Relaxed crystal structures

Y3As2Se (Immm), relaxed in r2SCAN+rVV10:
{"group": "Immm", "cell": {"a": 4.089, "b": 12.279, "c": 5.775}, "sites": [["Se", "2a", 0, 0, 0], ["As", "4g", 0, 0.335, 0], ["Y", "2c", 0.5, 0.5, 0], ["Y", "4h", 0, 0.3272, 0.5]]}

Th3As2Se (Immm), relaxed in r2SCAN+rVV10:
{"group": "Immm", "cell": {"a": 4.224, "b": 12.656, "c": 5.97}, "sites": [["Se", "2a", 0, 0, 0], ["As", "4g", 0, 0.3343, 0], ["Th", "2c", 0.5, 0.5, 0], ["Th", "4h", 0, 0.3295, 0.5]]}

Ta3As2Se (P-62m), relaxed in r2SCAN+rVV10:
{"group": "P-62m", "cell": {"a": 5.901, "c": 3.434}, "sites": [["Se", "1a", 0, 0, 0], ["As", "2c", "1/3", "2/3", 0], ["Ta", "3g", 0.3372, 0, 0.5]]}

Lu3As2Se (Immm), relaxed in r2SCAN+rVV10:
{"group": "Immm", "cell": {"a": 3.985, "b": 11.958, "c": 5.621}, "sites": [["Se", "2a", 0, 0, 0], ["As", "4g", 0, 0.3353, 0], ["Lu", "2c", 0.5, 0.5, 0], ["Lu", "4h", 0, 0.3265, 0.5]]}

Sc2ZrAs2Se (Immm), relaxed in r2SCAN+rVV10:
{"group": "Immm", "cell": {"a": 3.847, "b": 11.582, "c": 5.448}, "sites": [["Se", "2a", 0, 0, 0], ["As", "4g", 0, 0.3334, 0], ["Zr", "2c", 0.5, 0.5, 0], ["Sc", "4h", 0, 0.3253, 0.5]]}

Ni3As2Se (P63/mmc), relaxed in r2SCAN:
{"group": "P6_3/mmc", "cell": {"a": 3.625, "c": 15.272}, "sites": [["Ni", "2a", 0, 0, 0], ["Ni", "4e", 0, 0, 0.163], ["Se", "2c", "1/3", "2/3", 0.25], ["As", "4f", "1/3", "2/3", 0.5806]]}

YTh2As2Se (Immm), relaxed in r2SCAN+rVV10:
{"group": "Immm", "cell": {"a": 4.162, "b": 12.571, "c": 5.927}, "sites": [["Se", "2a", 0, 0, 0], ["As", "4g", 0, 0.3401, 0], ["Y", "2c", 0.5, 0.5, 0], ["Th", "4h", 0, 0.3284, 0.5]]}

Sn3As2Se (Immm), relaxed in r2SCAN:
{"group": "Immm", "cell": {"a": 4.071, "b": 12.608, "c": 5.777}, "sites": [["Se", "2a", 0, 0, 0], ["As", "4g", 0, 0.3362, 0], ["Sn", "2c", 0.5, 0.5, 0], ["Sn", "4h", 0, 0.3236, 0.5]]}

Lu3As2Se (I4/mmm), relaxed in r2SCAN+rVV10:
{"group": "I4/mmm", "cell": {"a": 3.978, "c": 16.9}, "sites": [["Se", "2a", 0, 0, 0], ["As", "4e", 0, 0, 0.3356], ["Lu", "2b", 0, 0, 0.5], ["Lu", "4e", 0, 0, 0.1703]]}

Pd3As2Se (P63/mmc), relaxed in r2SCAN:
{"group": "P6_3/mmc", "cell": {"a": 3.793, "c": 17.142}, "sites": [["Pd", "2a", 0, 0, 0], ["Pd", "4e", 0, 0, 0.1622], ["Se", "2c", "1/3", "2/3", 0.25], ["As", "4f", "1/3", "2/3", 0.5842]]}

Hf2As3Se (P4mm), relaxed in r2SCAN+rVV10:
{"group": "P4mm", "cell": {"a": 3.778, "c": 7.963}, "sites": [["As", "2c", 0.5, 0, 0], ["Hf", "1a", 0, 0, 0.2676], ["Se", "1a", 0, 0, 0.6222], ["Hf", "1b", 0.5, 0.5, 0.736], ["As", "1b", 0.5, 0.5, 0.38]]}
